Relaxed structures from a DFT study of Si on Ge's site at the 30° Shockley partial in Ge (Fd-3m)

They can include metastable forms and reference structures, such as a clean host or a free molecule. Learned potentials proposed many of the starting structures, and made any amorphous part.

The defect in the dipole's cell (Ge575Si), relaxed in r2SCAN:
576
Lattice="21.4749 -19.7064 0.976 20.3655 19.7064 -0.8394 0 0 16.0607" pbc="T T T"
Ge 12.514 9.423 -0.337
Ge 28.772 10.253 -0.282
Ge 17.225 6.145 -0.162
Ge 26.495 6.961 -0.192
Ge 26.473 9.411 -0.199
Ge 14.854 10.237 -0.215
Ge 14.88 12.707 -0.191
Ge 21.943 2.86 -0.053
Ge 17.28 3.687 -0.094
Ge 24.246 3.685 -0.081
Ge 24.189 6.139 -0.137
Ge 19.547 6.958 -0.134
Ge 19.527 9.417 -0.149
Ge 21.847 10.233 -0.145
Ge 21.854 12.692 -0.114
Ge 17.221 13.517 -0.124
Ge 24.169 13.512 -0.142
Ge 24.205 15.97 -0.075
Ge 17.281 15.978 -0.044
Ge 19.621 16.808 -0.021
Ge 19.746 -0.417 0.087
Ge 15.2 0.405 0.073
Ge 22.044 0.404 0.064
Ge 12.935 -0.429 0.153
Ge 12.97 -2.901 0.286
Ge 26.89 -2.863 0.267
Ge 29.329 -6.947 0.425
Ge 10.748 -6.303 0.459
Ge 31.664 -6.089 0.527
Ge 10.741 -3.896 0.459
Ge 31.668 -3.592 0.465
Ge 8.41 -7.023 0.584
Ge 6.142 -2.896 0.702
Ge 34.04 -2.833 0.88
Ge 6.203 -0.41 0.878
Ge 3.946 0.428 0.977
Ge 41.293 -0.426 1.112
Ge 39.009 0.417 1.173
Ge 4.231 2.886 1.204
Ge 34.262 -0.385 1.349
Ge 6.601 3.688 1.282
Ge 6.647 6.155 1.369
Ge 34.562 3.767 1.495
Ge 34.584 6.206 1.537
Ge 8.997 6.941 1.58
Ge 11.347 10.27 1.641
Ge 32.257 2.998 1.701
Ge 13.712 6.137 1.747
Ge 29.962 7.004 1.664
Ge 29.946 9.444 1.691
Ge 9.599 -0.654 1.794
Ge 11.434 2.81 1.754
Ge 13.755 3.671 1.832
Ge 27.669 6.154 1.803
Ge 16.041 6.959 1.829
Ge 16.029 9.424 1.808
Ge 25.315 10.226 1.819
Ge 25.314 12.676 1.845
Ge 18.459 2.862 1.939
Ge 25.424 2.866 1.923
Ge 20.772 3.68 1.943
Ge 27.719 3.7 1.853
Ge 20.714 6.137 1.883
Ge 23.027 6.955 1.872
Ge 23.003 9.409 1.859
Ge 18.359 10.237 1.856
Ge 18.375 12.699 1.888
Ge 20.702 13.517 1.904
Ge 30.091 -0.393 2.018
Ge 25.553 0.41 2.018
Ge 20.753 15.976 1.979
Ge 23.076 16.806 1.958
Ge 16.287 -0.42 2.134
Ge 23.253 -0.417 2.061
Ge 11.749 0.383 2.134
Ge 18.587 0.408 2.092
Ge 18.758 -16.816 2.19
Ge 21.083 -15.986 2.171
Ge 21.137 -13.527 2.247
Ge 21.068 -3.69 2.209
Ge 16.421 -2.876 2.225
Ge 23.381 -2.872 2.213
Ge 16.525 -12.687 2.306
Ge 23.463 -12.709 2.264
Ge 16.525 -10.237 2.332
Ge 23.48 -10.247 2.296
Ge 18.836 -9.419 2.292
Ge 25.809 -9.432 2.344
Ge 18.813 -6.965 2.279
Ge 25.798 -6.968 2.323
Ge 14.173 -6.165 2.346
Ge 21.126 -6.146 2.268
Ge 14.129 -3.711 2.292
Ge 28.085 -3.68 2.32
Ge 28.127 -6.146 2.405
Ge 9.582 -3.011 2.433
Ge 30.405 -2.82 2.398
Ge 32.24 0.644 2.353
Ge 30.492 -10.278 2.511
Ge 11.897 -9.461 2.455
Ge 11.882 -7.022 2.479
Ge 32.843 -6.949 2.571
Ge 7.256 -6.218 2.611
Ge 7.277 -3.779 2.655
Ge 35.192 -6.164 2.783
Ge 7.578 0.374 2.802
Ge 35.238 -3.697 2.87
Ge 37.608 -2.896 2.948
Ge 2.83 -0.427 2.978
Ge 0.546 0.416 3.04
Ge 37.894 -0.438 3.174
Ge 35.637 0.399 3.273
Ge 7.8 2.823 3.272
Ge 35.697 2.885 3.448
Ge 10.176 6.081 3.624
Ge 33.43 7.011 3.565
Ge 10.172 3.584 3.686
Ge 31.101 3.884 3.682
Ge 31.093 6.29 3.688
Ge 12.511 6.939 3.726
Ge 12.515 9.424 3.68
Ge 28.791 10.233 3.731
Ge 26.508 6.966 3.82
Ge 26.48 9.417 3.814
Ge 14.852 10.242 3.803
Ge 14.873 12.714 3.831
Ge 14.95 2.854 3.885
Ge 28.872 2.89 3.863
Ge 17.273 3.679 3.924
Ge 24.258 3.683 3.93
Ge 17.219 6.14 3.854
Ge 24.202 6.138 3.876
Ge 19.542 6.956 3.882
Ge 19.526 9.415 3.866
Ge 21.846 10.234 3.87
Ge 21.86 12.693 3.899
Ge 17.214 13.518 3.899
Ge 24.179 13.513 3.87
Ge 24.226 15.972 3.935
Ge 28.906 0.42 3.998
Ge 21.954 2.862 3.959
Ge 17.267 15.98 3.982
Ge 19.605 16.807 4.002
Ge 19.796 -0.413 4.089
Ge 26.641 -0.414 4.079
Ge 15.074 0.402 4.122
Ge 22.094 0.407 4.066
Ge 22.216 -16.818 4.171
Ge 17.633 -15.98 4.226
Ge 24.557 -15.988 4.195
Ge 17.595 -3.695 4.233
Ge 24.56 -3.696 4.246
Ge 19.897 -2.869 4.205
Ge 12.767 -0.455 4.232
Ge 17.671 -13.523 4.293
Ge 24.618 -13.526 4.275
Ge 19.986 -12.702 4.265
Ge 26.958 -12.715 4.342
Ge 19.993 -10.243 4.296
Ge 15.368 -9.422 4.349
Ge 22.313 -9.426 4.3
Ge 15.346 -6.972 4.341
Ge 22.292 -6.968 4.286
Ge 24.614 -6.154 4.314
Ge 17.651 -6.149 4.288
Ge 12.971 -2.903 4.309
Ge 26.875 -2.863 4.286
Ge 13.069 -10.264 4.431
Ge 26.985 -10.245 4.366
Ge 29.334 -6.948 4.439
Ge 29.325 -9.432 4.489
Ge 10.7 -6.174 4.484
Ge 31.673 -6.094 4.538
Ge 10.683 -3.711 4.491
Ge 31.686 -3.6 4.474
Ge 8.408 -7.025 4.6
Ge 6.185 -2.926 4.708
Ge 6.399 -0.459 4.824
Ge 34.075 -2.855 4.877
Ge 4.097 0.407 4.941
Ge 32.312 0.639 4.921
Ge 41.226 -0.426 5.173
Ge 38.94 0.415 5.247
Ge 4.253 2.877 5.207
Ge 34.448 -0.422 5.255
Ge 6.614 3.678 5.277
Ge 6.656 6.149 5.373
Ge 34.586 3.778 5.477
Ge 34.592 6.214 5.547
Ge 32.291 2.991 5.594
Ge 9.002 6.939 5.59
Ge 29.954 7.016 5.736
Ge 29.944 9.452 5.736
Ge 11.345 10.272 5.657
Ge 11.403 2.793 5.784
Ge 13.701 6.125 5.767
Ge 27.662 6.157 5.826
Ge 16.034 6.951 5.845
Ge 16.027 9.417 5.821
Ge 25.314 10.222 5.834
Ge 30.267 -0.366 5.925
Ge 25.415 2.867 5.95
Ge 13.737 3.653 5.853
Ge 27.707 3.703 5.867
Ge 20.717 6.137 5.895
Ge 23.03 6.953 5.882
Ge 23.003 9.407 5.872
Ge 18.359 10.231 5.87
Ge 18.38 12.693 5.9
Ge 25.309 12.672 5.866
Ge 20.707 13.515 5.915
Ge 18.466 2.864 5.951
Ge 20.778 3.681 5.955
Ge 20.761 15.975 5.986
Ge 23.087 16.807 5.964
Ge 16.325 -0.421 6.099
Ge 23.226 -0.418 6.11
Ge 18.615 0.409 6.074
Ge 25.517 0.411 6.084
Ge 18.752 -16.817 6.218
Ge 21.078 -15.985 6.195
Ge 21.065 -3.691 6.227
Ge 16.427 -2.876 6.232
Ge 23.376 -2.873 6.232
Ge 21.133 -13.525 6.267
Ge 16.532 -12.683 6.315
Ge 23.459 -12.702 6.283
Ge 16.527 -10.233 6.346
Ge 23.481 -10.241 6.312
Ge 18.838 -9.418 6.309
Ge 18.811 -6.964 6.299
Ge 25.806 -6.96 6.337
Ge 21.124 -6.147 6.287
Ge 14.135 -3.714 6.313
Ge 28.103 -3.662 6.329
Ge 11.574 0.357 6.257
Ge 11.897 -9.464 6.443
Ge 25.812 -9.426 6.361
Ge 11.887 -7.027 6.442
Ge 14.179 -6.168 6.354
Ge 28.138 -6.134 6.415
Ge 30.436 -2.801 6.398
Ge 30.494 -10.281 6.525
Ge 32.837 -6.948 6.592
Ge 7.249 -6.226 6.633
Ge 9.549 -3 6.582
Ge 7.255 -3.789 6.704
Ge 35.182 -6.158 6.81
Ge 35.223 -3.687 6.905
Ge 2.898 -0.424 6.935
Ge 7.391 0.412 6.927
Ge 37.585 -2.886 6.975
Ge 0.612 0.416 7.01
Ge 37.74 -0.417 7.241
Ge 9.528 -0.648 7.258
Ge 7.764 2.846 7.306
Ge 35.438 0.449 7.359
Ge 35.654 2.916 7.473
Ge 10.166 6.085 7.644
Ge 33.434 7.013 7.579
Ge 10.153 3.591 7.708
Ge 31.157 3.703 7.689
Ge 31.141 6.164 7.695
Ge 12.505 6.939 7.743
Ge 12.514 9.423 7.694
Ge 26.496 6.961 7.839
Ge 26.474 9.41 7.831
Ge 14.854 10.237 7.816
Ge 28.774 10.25 7.75
Ge 14.88 12.707 7.841
Ge 14.965 2.854 7.896
Ge 28.87 2.894 7.872
Ge 17.28 3.687 7.936
Ge 17.226 6.145 7.868
Ge 24.19 6.139 7.894
Ge 19.548 6.958 7.896
Ge 19.527 9.417 7.882
Ge 21.847 10.233 7.885
Ge 21.854 12.692 7.916
Ge 17.22 13.517 7.907
Ge 24.169 13.512 7.888
Ge 29.077 0.446 7.951
Ge 21.946 2.86 7.978
Ge 24.25 3.685 7.951
Ge 17.28 15.978 7.987
Ge 24.205 15.969 7.955
Ge 19.62 16.808 8.01
Ge 19.747 -0.416 8.117
Ge 26.768 -0.411 8.061
Ge 15.199 0.405 8.103
Ge 22.046 0.404 8.094
Ge 22.232 -16.817 8.181
Ge 17.613 -15.983 8.246
Ge 24.571 -15.99 8.2
Ge 19.889 -2.871 8.222
Ge 12.935 -0.43 8.184
Ge 17.661 -13.524 8.311
Ge 24.625 -13.528 8.283
Ge 19.98 -12.703 8.283
Ge 19.994 -10.244 8.312
Ge 22.314 -9.425 8.316
Ge 22.298 -6.965 8.3
Ge 17.64 -6.148 8.305
Ge 24.621 -6.149 8.328
Ge 17.586 -3.693 8.25
Ge 24.568 -3.688 8.258
Ge 12.97 -2.901 8.317
Ge 26.89 -2.863 8.298
Ge 26.966 -12.723 8.351
Ge 26.987 -10.25 8.379
Ge 13.052 -10.246 8.447
Ge 15.362 -9.428 8.366
Ge 15.334 -6.977 8.36
Ge 29.324 -9.433 8.503
Ge 29.328 -6.948 8.456
Ge 10.748 -6.303 8.49
Ge 10.741 -3.896 8.489
Ge 31.667 -3.593 8.496
Ge 8.411 -7.025 8.615
Ge 31.663 -6.09 8.558
Ge 6.142 -2.897 8.732
Ge 34.038 -2.831 8.911
Ge 6.203 -0.41 8.909
Ge 3.946 0.428 9.008
Ge 41.292 -0.426 9.143
Ge 39.008 0.417 9.204
Ge 4.232 2.886 9.234
Ge 6.601 3.687 9.313
Ge 34.26 -0.382 9.383
Ge 6.647 6.155 9.399
Ge 34.563 3.769 9.525
Ge 34.584 6.208 9.569
Ge 8.997 6.941 9.611
Ge 29.96 7.006 9.703
Ge 29.946 9.446 9.727
Ge 11.347 10.271 9.672
Ge 9.599 -0.654 9.824
Ge 11.434 2.81 9.784
Ge 32.258 3.004 9.751
Ge 13.712 6.137 9.778
Ge 27.668 6.154 9.835
Ge 16.03 9.423 9.838
Ge 25.315 10.226 9.849
Ge 13.755 3.671 9.862
Ge 27.719 3.701 9.893
Ge 20.714 6.137 9.914
Ge 16.041 6.959 9.859
Ge 23.028 6.954 9.902
Ge 23.004 9.409 9.889
Ge 18.359 10.237 9.886
Ge 18.375 12.699 9.918
Ge 25.314 12.676 9.875
Ge 20.702 13.517 9.934
Ge 25.555 0.41 10.049
Ge 18.459 2.862 9.969
Ge 25.424 2.866 9.959
Ge 20.772 3.68 9.973
Ge 20.753 15.976 10.009
Ge 23.076 16.806 9.988
Ge 23.254 -0.417 10.091
Ge 30.093 -0.391 10.053
Ge 18.587 0.408 10.122
Ge 18.759 -16.816 10.226
Ge 21.083 -15.986 10.204
Ge 21.069 -3.69 10.24
Ge 23.381 -2.872 10.244
Ge 16.287 -0.419 10.165
Ge 11.749 0.383 10.164
Ge 21.137 -13.527 10.278
Ge 16.526 -12.686 10.336
Ge 23.464 -12.709 10.294
Ge 23.48 -10.247 10.326
Ge 18.837 -9.419 10.322
Ge 18.813 -6.964 10.31
Ge 21.126 -6.146 10.299
Ge 14.129 -3.711 10.322
Ge 16.422 -2.876 10.256
Ge 16.525 -10.236 10.362
Ge 25.81 -9.432 10.375
Ge 25.798 -6.968 10.354
Ge 14.173 -6.165 10.377
Ge 28.127 -6.146 10.435
Ge 28.085 -3.68 10.35
Ge 30.405 -2.819 10.429
Ge 32.241 0.651 10.395
Ge 30.493 -10.278 10.541
Ge 11.897 -9.46 10.486
Ge 11.882 -7.022 10.51
Ge 9.582 -3.011 10.463
Ge 32.843 -6.948 10.602
Ge 7.256 -6.219 10.642
Ge 7.277 -3.78 10.685
Ge 35.191 -6.161 10.814
Ge 7.578 0.374 10.832
Ge 35.236 -3.693 10.901
Ge 37.607 -2.895 10.979
Ge 2.83 -0.427 11.009
Ge 0.546 0.416 11.07
Ge 37.892 -0.437 11.206
Ge 35.636 0.401 11.305
Ge 7.8 2.823 11.302
Ge 35.688 2.886 11.484
Ge 33.429 7.013 11.597
Ge 10.172 3.584 11.716
Ge 31.118 3.877 11.747
Ge 10.176 6.081 11.655
Ge 31.094 6.286 11.724
Ge 12.515 9.424 11.71
Ge 12.511 6.939 11.757
Ge 26.479 9.418 11.845
Ge 14.852 10.242 11.833
Ge 28.789 10.235 11.763
Ge 14.95 2.854 11.915
Ge 28.878 2.891 11.9
Ge 17.218 6.139 11.885
Ge 24.201 6.139 11.907
Ge 19.542 6.956 11.912
Ge 26.507 6.967 11.852
Ge 19.526 9.415 11.896
Ge 21.846 10.234 11.9
Ge 14.873 12.714 11.861
Ge 21.86 12.693 11.929
Ge 17.214 13.519 11.929
Ge 24.179 13.513 11.9
Ge 28.905 0.42 12.032
Ge 21.952 2.862 11.99
Ge 17.273 3.679 11.954
Ge 24.255 3.683 11.962
Ge 17.267 15.98 12.012
Ge 24.226 15.973 11.965
Ge 19.605 16.807 12.032
Ge 19.795 -0.414 12.119
Ge 26.641 -0.414 12.111
Ge 22.094 0.407 12.096
Ge 22.218 -16.818 12.203
Ge 24.558 -15.988 12.226
Ge 19.897 -2.869 12.235
Ge 15.074 0.402 12.152
Ge 17.627 -15.981 12.26
Ge 17.669 -13.524 12.324
Ge 24.619 -13.526 12.305
Ge 19.985 -12.703 12.296
Ge 19.992 -10.244 12.327
Ge 22.313 -9.427 12.33
Ge 22.292 -6.968 12.316
Ge 24.614 -6.154 12.345
Ge 17.651 -6.149 12.318
Ge 17.595 -3.695 12.263
Ge 24.56 -3.696 12.276
Ge 12.971 -2.903 12.339
Ge 26.875 -2.863 12.316
Ge 12.767 -0.455 12.263
Ge 26.959 -12.715 12.372
Ge 26.985 -10.245 12.397
Ge 15.367 -9.422 12.38
Ge 15.346 -6.972 12.372
Ge 13.069 -10.263 12.462
Ge 29.325 -9.432 12.519
Ge 29.334 -6.948 12.47
Ge 10.7 -6.173 12.515
Ge 10.683 -3.71 12.522
Ge 31.685 -3.6 12.504
Ge 8.407 -7.023 12.631
Ge 31.672 -6.094 12.569
Ge 6.185 -2.926 12.738
Ge 34.071 -2.849 12.908
Ge 6.4 -0.459 12.854
Ge 4.098 0.407 12.972
Ge 32.311 0.677 12.967
Ge 41.227 -0.426 13.203
Ge 4.254 2.877 13.237
Ge 34.44 -0.414 13.287
Ge 38.942 0.415 13.277
Ge 6.615 3.679 13.308
Ge 6.657 6.149 13.403
Ge 34.546 3.766 13.508
Si 32.292 2.991 13.613
Ge 34.586 6.206 13.578
Ge 9.002 6.939 13.621
Ge 11.346 10.272 13.687
Ge 11.403 2.793 13.814
Ge 13.701 6.125 13.797
Ge 29.954 7.017 13.768
Ge 29.943 9.453 13.768
Ge 13.737 3.653 13.883
Ge 27.705 3.703 13.899
Ge 20.716 6.137 13.926
Ge 27.662 6.157 13.857
Ge 16.034 6.951 13.875
Ge 23.029 6.954 13.913
Ge 16.027 9.417 13.851
Ge 23.002 9.408 13.902
Ge 18.359 10.231 13.9
Ge 25.313 10.223 13.864
Ge 18.38 12.693 13.929
Ge 25.308 12.672 13.896
Ge 20.707 13.515 13.945
Ge 30.271 -0.356 13.958
Ge 18.464 2.863 13.981
Ge 25.414 2.867 13.98
Ge 20.775 3.681 13.985
Ge 20.761 15.975 14.016
Ge 23.087 16.807 13.994
Ge 16.325 -0.421 14.13
Ge 23.224 -0.419 14.14
Ge 18.615 0.409 14.104
Ge 25.514 0.411 14.114
Ge 18.751 -16.817 14.248
Ge 21.077 -15.984 14.226
Ge 21.133 -13.525 14.297
Ge 16.527 -12.689 14.345
Ge 23.459 -12.702 14.313
Ge 23.481 -10.24 14.342
Ge 18.835 -9.421 14.34
Ge 18.81 -6.966 14.33
Ge 21.123 -6.148 14.317
Ge 14.135 -3.714 14.343
Ge 21.065 -3.692 14.258
Ge 16.426 -2.877 14.262
Ge 23.375 -2.873 14.262
Ge 11.574 0.357 14.287
Ge 16.524 -10.238 14.377
Ge 25.813 -9.424 14.392
Ge 25.807 -6.958 14.368
Ge 14.179 -6.168 14.385
Ge 28.14 -6.13 14.445
Ge 28.105 -3.657 14.36
Ge 30.44 -2.795 14.428
Ge 11.897 -9.464 14.473
Ge 11.887 -7.027 14.473
Ge 30.494 -10.28 14.555
Ge 32.837 -6.947 14.622
Ge 9.549 -3 14.613
Ge 7.248 -6.224 14.663
Ge 7.254 -3.788 14.734
Ge 35.182 -6.156 14.838
Ge 35.223 -3.685 14.934
Ge 37.585 -2.886 15.005
Ge 2.899 -0.425 14.966
Ge 0.613 0.416 15.04
Ge 7.391 0.413 14.957
Ge 9.529 -0.647 15.288
Ge 37.742 -0.417 15.271
Ge 7.764 2.846 15.336
Ge 35.441 0.448 15.388
Ge 35.644 2.915 15.498
Ge 33.432 7.011 15.608
Ge 10.153 3.591 15.738
Ge 31.179 3.683 15.677
Ge 10.167 6.085 15.674
Ge 31.144 6.151 15.719
Ge 12.505 6.939 15.773
Ge 14.965 2.854 15.927
Ge 28.881 2.893 15.896
Ge 29.071 0.446 15.981
Ge 26.764 -0.411 16.091
Ge 22.233 -16.817 16.21
Ge 24.572 -15.989 16.23
Ge 17.606 -15.983 16.273
Ge 17.659 -13.525 16.341
Ge 24.625 -13.528 16.313
Ge 19.978 -12.704 16.313
Ge 19.993 -10.245 16.342
Ge 22.314 -9.425 16.347
Ge 22.298 -6.966 16.33
Ge 17.639 -6.149 16.335
Ge 17.586 -3.693 16.28
Ge 24.568 -3.688 16.289
Ge 19.888 -2.871 16.253
Ge 26.966 -12.722 16.381
Ge 26.987 -10.25 16.41
Ge 15.361 -9.429 16.396
Ge 15.334 -6.978 16.39
Ge 24.621 -6.148 16.358
Ge 13.05 -10.248 16.478
Ge 29.324 -9.432 16.533
